Relaxed structures from a DFT study of these cases, among others:
- a bilayer of WSSe (Se-W-S from the bottom) on WSe2 in AbA BaB stacking; sites lettered from the bottom, anions in capitals, strained to a common lattice
- a bilayer of WSSe (Se-W-S from the bottom) on WSe2 in AbA CbC stacking; sites lettered from the bottom, anions in capitals, strained to a common lattice
- a bilayer of WSSe (Se-W-S from the bottom) on WSe2 midway between AbA BaB and AbA CbC stacking; sites lettered from the bottom, anions in capitals, strained to a common lattice
- a bilayer of WSSe (Se-W-S from the bottom) on WSe2 in AbA AcA stacking; sites lettered from the bottom, anions in capitals, strained to a common lattice
- a bilayer of WSSe (Se-W-S from the bottom) on WSe2 sliding from AbA BaB to AbA CbC stacking; sites lettered from the bottom, anions in capitals, strained to a common lattice
- a bilayer of WSSe (Se-W-S from the bottom) on WSe2 with its upper layer shifted 1/6 of the cell's long diagonal from AbA AcA stacking; sites lettered from the bottom, anions in capitals, strained to a common lattice
- a bilayer of WSSe (Se-W-S from the bottom) on WSe2 with its upper layer shifted 5/12 of the cell's long diagonal from AbA AcA stacking; sites lettered from the bottom, anions in capitals, strained to a common lattice
- a bilayer of WSSe (Se-W-S from the bottom) on WSe2 with its upper layer shifted 7/12 of the cell's long diagonal from AbA AcA stacking; sites lettered from the bottom, anions in capitals, strained to a common lattice

They can include metastable forms, forms that only their symmetry keeps from distorting, and reference structures, such as a clean host or a free molecule. Many lattices were held, and may come from another functional.

A free-standing sheet (1 S, 3 Se and 2 W atoms), relaxed in r2SCAN+rVV10:
6
Lattice="2.8303 -1.6341 0 2.8303 1.6341 0 0 0 24" pbc="T T F"
Se 0 0 6.788
W 1.887 0 8.468
Se 0 0 10.148
Se 0 0 14.001
W 3.774 0 15.691
S 0 0 17.212

A free-standing sheet (1 S, 3 Se and 2 W atoms), relaxed in r2SCAN+rVV10 with the layers' lateral shift held:
6
Lattice="2.8303 -1.6341 0 2.8303 1.6341 0 0 0 24" pbc="T T F"
Se 0.002 0 6.904
W 1.887 0 8.584
Se 5.658 0 10.265
Se 0.946 0 13.884
W 4.717 0 15.575
S 0.941 0 17.096

A free-standing sheet (1 S, 3 Se and 2 W atoms), relaxed in r2SCAN+rVV10:
6
Lattice="2.8303 -1.6341 0 2.8303 1.6341 0 0 0 24" pbc="T T F"
Se 0 0 7.071
W 1.887 0 8.751
Se 0 0 10.432
Se 1.887 0 13.717
W 0 0 15.408
S 1.887 0 16.929

A free-standing sheet (1 S, 3 Se and 2 W atoms), relaxed in r2SCAN+rVV10 with the layers' lateral shift held:
6
Lattice="2.8303 -1.6341 0 2.8303 1.6341 0 0 0 24" pbc="T T F"
Se 5.659 0 7.041
W 1.887 0 8.72
Se 0.001 0 10.401
Se 2.357 0 13.748
W 0.472 0 15.438
S 2.36 0 16.959

A free-standing sheet (1 S, 3 Se and 2 W atoms), relaxed in r2SCAN+rVV10 with the layers' lateral shift held:
6
Lattice="2.8303 -1.6341 0 2.8303 1.6341 0 0 0 24" pbc="T T F"
Se 5.66 0 6.997
W 1.887 0 8.677
Se 0.001 0 10.357
Se 2.83 0 13.792
W 0.943 0 15.482
S 2.831 0 17.003

A free-standing sheet (1 S, 3 Se and 2 W atoms), relaxed in r2SCAN+rVV10 with the layers' lateral shift held:
6
Lattice="2.8303 -1.6341 0 2.8303 1.6341 0 0 0 24" pbc="T T F"
Se 0 0 6.993
W 1.887 0 8.673
Se 0 0 10.354
Se 3.302 0 13.795
W 1.415 0 15.485
S 3.302 0 17.007

A free-standing sheet (1 S, 3 Se and 2 W atoms), relaxed in r2SCAN+rVV10:
6
Lattice="2.8303 -1.6341 0 2.8303 1.6341 0 0 0 24" pbc="T T F"
Se 0 0 7.01
W 1.887 0 8.69
Se 0 0 10.37
Se 3.774 0 13.779
W 1.887 0 15.468
S 3.774 0 16.99

A free-standing sheet (1 S, 3 Se and 2 W atoms), relaxed in r2SCAN+rVV10 with the layers' lateral shift held:
6
Lattice="2.8303 -1.6341 0 2.8303 1.6341 0 0 0 24" pbc="T T F"
Se 5.659 0 6.889
W 1.887 0 8.569
Se 0.002 0 10.25
Se 4.715 0 13.899
W 2.831 0 15.59
S 4.719 0 17.111

A free-standing sheet (1 S, 3 Se and 2 W atoms), relaxed in rev-vdW-DF2:
6
Lattice="2.8272 -1.6323 0 2.8272 1.6323 0 0 0 24" pbc="T T F"
Se 0 0 6.796
W 1.885 0 8.495
Se 0 0 10.196
Se 0 0 13.96
W 3.77 0 15.671
S 0 0 17.204

A free-standing sheet (1 S, 3 Se and 2 W atoms), relaxed in rev-vdW-DF2 with the layers' lateral shift held:
6
Lattice="2.8272 -1.6323 0 2.8272 1.6323 0 0 0 24" pbc="T T F"
Se 0.002 0 6.908
W 1.885 0 8.607
Se 5.652 0 10.309
Se 0.945 0 13.848
W 4.712 0 15.558
S 0.94 0 17.092

A free-standing sheet (1 S, 3 Se and 2 W atoms), relaxed in rev-vdW-DF2:
6
Lattice="2.8272 -1.6323 0 2.8272 1.6323 0 0 0 24" pbc="T T F"
Se 0 0 7.083
W 1.885 0 8.782
Se 0 0 10.484
Se 1.885 0 13.672
W 0 0 15.383
S 1.885 0 16.917

A free-standing sheet (1 S, 3 Se and 2 W atoms), relaxed in rev-vdW-DF2 with the layers' lateral shift held:
6
Lattice="2.8272 -1.6323 0 2.8272 1.6323 0 0 0 24" pbc="T T F"
Se 5.653 0 7.048
W 1.885 0 8.747
Se 0.001 0 10.448
Se 2.355 0 13.708
W 0.471 0 15.419
S 2.358 0 16.952

A free-standing sheet (1 S, 3 Se and 2 W atoms), relaxed in rev-vdW-DF2 with the layers' lateral shift held:
6
Lattice="2.8272 -1.6323 0 2.8272 1.6323 0 0 0 24" pbc="T T F"
Se 5.653 0 7
W 1.885 0 8.699
Se 0.001 0 10.401
Se 2.827 0 13.756
W 0.942 0 15.466
S 2.828 0 17

A free-standing sheet (1 S, 3 Se and 2 W atoms), relaxed in rev-vdW-DF2 with the layers' lateral shift held:
6
Lattice="2.8272 -1.6323 0 2.8272 1.6323 0 0 0 24" pbc="T T F"
Se 0 0 6.998
W 1.885 0 8.697
Se 0 0 10.398
Se 3.299 0 13.758
W 1.413 0 15.468
S 3.298 0 17.002

A free-standing sheet (1 S, 3 Se and 2 W atoms), relaxed in rev-vdW-DF2:
6
Lattice="2.8272 -1.6323 0 2.8272 1.6323 0 0 0 24" pbc="T T F"
Se 0 0 7.013
W 1.885 0 8.712
Se 0 0 10.413
Se 3.77 0 13.743
W 1.885 0 15.453
S 3.77 0 16.987

A free-standing sheet (1 S, 3 Se and 2 W atoms), relaxed in rev-vdW-DF2 with the layers' lateral shift held:
6
Lattice="2.8272 -1.6323 0 2.8272 1.6323 0 0 0 24" pbc="T T F"
Se 5.653 0 6.889
W 1.885 0 8.589
Se 0.002 0 10.29
Se 4.71 0 13.867
W 2.827 0 15.577
S 4.714 0 17.111

A free-standing sheet (1 S, 3 Se and 2 W atoms), relaxed in optB86b-vdW:
6
Lattice="2.8253 -1.6312 0 2.8253 1.6312 0 0 0 24" pbc="T T F"
Se 0 0 6.791
W 1.884 0 8.491
Se 0 0 10.193
Se 0 0 13.963
W 3.767 0 15.674
S 0 0 17.209

A free-standing sheet (1 S, 3 Se and 2 W atoms), relaxed in optB86b-vdW with the layers' lateral shift held:
6
Lattice="2.8253 -1.6312 0 2.8253 1.6312 0 0 0 24" pbc="T T F"
Se 0.002 0 6.902
W 1.883 0 8.601
Se 5.648 0 10.303
Se 0.944 0 13.853
W 4.709 0 15.564
S 0.939 0 17.098

A free-standing sheet (1 S, 3 Se and 2 W atoms), relaxed in optB86b-vdW:
6
Lattice="2.8253 -1.6312 0 2.8253 1.6312 0 0 0 24" pbc="T T F"
Se 0 0 7.076
W 1.884 0 8.776
Se 0 0 10.478
Se 1.884 0 13.678
W 0 0 15.39
S 1.884 0 16.924

A free-standing sheet (1 S, 3 Se and 2 W atoms), relaxed in optB86b-vdW with the layers' lateral shift held:
6
Lattice="2.8253 -1.6312 0 2.8253 1.6312 0 0 0 24" pbc="T T F"
Se 5.649 0 7.041
W 1.884 0 8.741
Se 0.001 0 10.443
Se 2.353 0 13.714
W 0.471 0 15.425
S 2.356 0 16.959

A free-standing sheet (1 S, 3 Se and 2 W atoms), relaxed in optB86b-vdW with the layers' lateral shift held:
6
Lattice="2.8253 -1.6312 0 2.8253 1.6312 0 0 0 24" pbc="T T F"
Se 5.65 0 6.995
W 1.884 0 8.695
Se 0.001 0 10.396
Se 2.825 0 13.76
W 0.942 0 15.471
S 2.826 0 17.005

A free-standing sheet (1 S, 3 Se and 2 W atoms), relaxed in optB86b-vdW with the layers' lateral shift held:
6
Lattice="2.8253 -1.6312 0 2.8253 1.6312 0 0 0 24" pbc="T T F"
Se 0 0 6.99
W 1.884 0 8.69
Se 0 0 10.392
Se 3.296 0 13.765
W 1.412 0 15.475
S 3.296 0 17.01

A free-standing sheet (1 S, 3 Se and 2 W atoms), relaxed in optB86b-vdW:
6
Lattice="2.8253 -1.6312 0 2.8253 1.6312 0 0 0 24" pbc="T T F"
Se 0 0 7.005
W 1.884 0 8.705
Se 0 0 10.406
Se 3.767 0 13.75
W 1.884 0 15.461
S 3.767 0 16.995

A free-standing sheet (1 S, 3 Se and 2 W atoms), relaxed in optB86b-vdW with the layers' lateral shift held:
6
Lattice="2.8253 -1.6312 0 2.8253 1.6312 0 0 0 24" pbc="T T F"
Se 5.649 0 6.884
W 1.883 0 8.584
Se 0.002 0 10.286
Se 4.707 0 13.871
W 2.825 0 15.581
S 4.71 0 17.116

A free-standing sheet (1 S, 3 Se and 2 W atoms), relaxed in LDA:
6
Lattice="2.7887 -1.6101 0 2.7887 1.6101 0 0 0 24" pbc="T T F"
Se 0 0 6.824
W 1.859 0 8.507
Se 0 0 10.192
Se 0 0 13.962
W 3.718 0 15.656
S 0 0 17.176

A free-standing sheet (1 S, 3 Se and 2 W atoms), relaxed in LDA with the layers' lateral shift held:
6
Lattice="2.7887 -1.6101 0 2.7887 1.6101 0 0 0 24" pbc="T T F"
Se 0.002 0 6.955
W 1.859 0 8.638
Se 5.576 0 10.324
Se 0.931 0 13.83
W 4.648 0 15.525
S 0.928 0 17.045

A free-standing sheet (1 S, 3 Se and 2 W atoms), relaxed in LDA:
6
Lattice="2.7887 -1.6101 0 2.7887 1.6101 0 0 0 24" pbc="T T F"
Se 0 0 7.17
W 1.859 0 8.852
Se 0 0 10.539
Se 1.859 0 13.615
W 0 0 15.311
S 1.859 0 16.83

A free-standing sheet (1 S, 3 Se and 2 W atoms), relaxed in LDA with the layers' lateral shift held:
6
Lattice="2.7887 -1.6101 0 2.7887 1.6101 0 0 0 24" pbc="T T F"
Se 5.575 0 7.127
W 1.859 0 8.81
Se 0.002 0 10.496
Se 2.322 0 13.658
W 0.465 0 15.354
S 2.326 0 16.874

A free-standing sheet (1 S, 3 Se and 2 W atoms), relaxed in LDA with the layers' lateral shift held:
6
Lattice="2.7887 -1.6101 0 2.7887 1.6101 0 0 0 24" pbc="T T F"
Se 5.576 0 7.067
W 1.859 0 8.75
Se 0.001 0 10.435
Se 2.788 0 13.719
W 0.929 0 15.414
S 2.79 0 16.933

A free-standing sheet (1 S, 3 Se and 2 W atoms), relaxed in LDA with the layers' lateral shift held:
6
Lattice="2.7887 -1.6101 0 2.7887 1.6101 0 0 0 24" pbc="T T F"
Se 0 0 7.051
W 1.859 0 8.735
Se 0 0 10.42
Se 3.253 0 13.734
W 1.394 0 15.429
S 3.254 0 16.948

A free-standing sheet (1 S, 3 Se and 2 W atoms), relaxed in LDA:
6
Lattice="2.7887 -1.6101 0 2.7887 1.6101 0 0 0 24" pbc="T T F"
Se 0 0 7.065
W 1.859 0 8.749
Se 0 0 10.434
Se 3.718 0 13.72
W 1.859 0 15.414
S 3.718 0 16.935

A free-standing sheet (1 S, 3 Se and 2 W atoms), relaxed in LDA with the layers' lateral shift held:
6
Lattice="2.7887 -1.6101 0 2.7887 1.6101 0 0 0 24" pbc="T T F"
Se 5.577 0 6.928
W 1.859 0 8.611
Se 0.001 0 10.296
Se 4.647 0 13.858
W 2.789 0 15.553
S 4.649 0 17.072

A free-standing sheet (1 S, 3 Se and 2 W atoms), relaxed in r2SCAN+rVV10 with the layers' lateral shift held:
6
Lattice="2.8303 -1.6341 0 2.8303 1.6341 0 0 0 24" pbc="T T F"
Se 2.83 1.632 6.958
W 1.887 0 8.637
Se 2.831 -1.631 10.318
Se 2.83 0.406 13.831
W 0.943 0.409 15.521
S 2.831 0.411 17.042
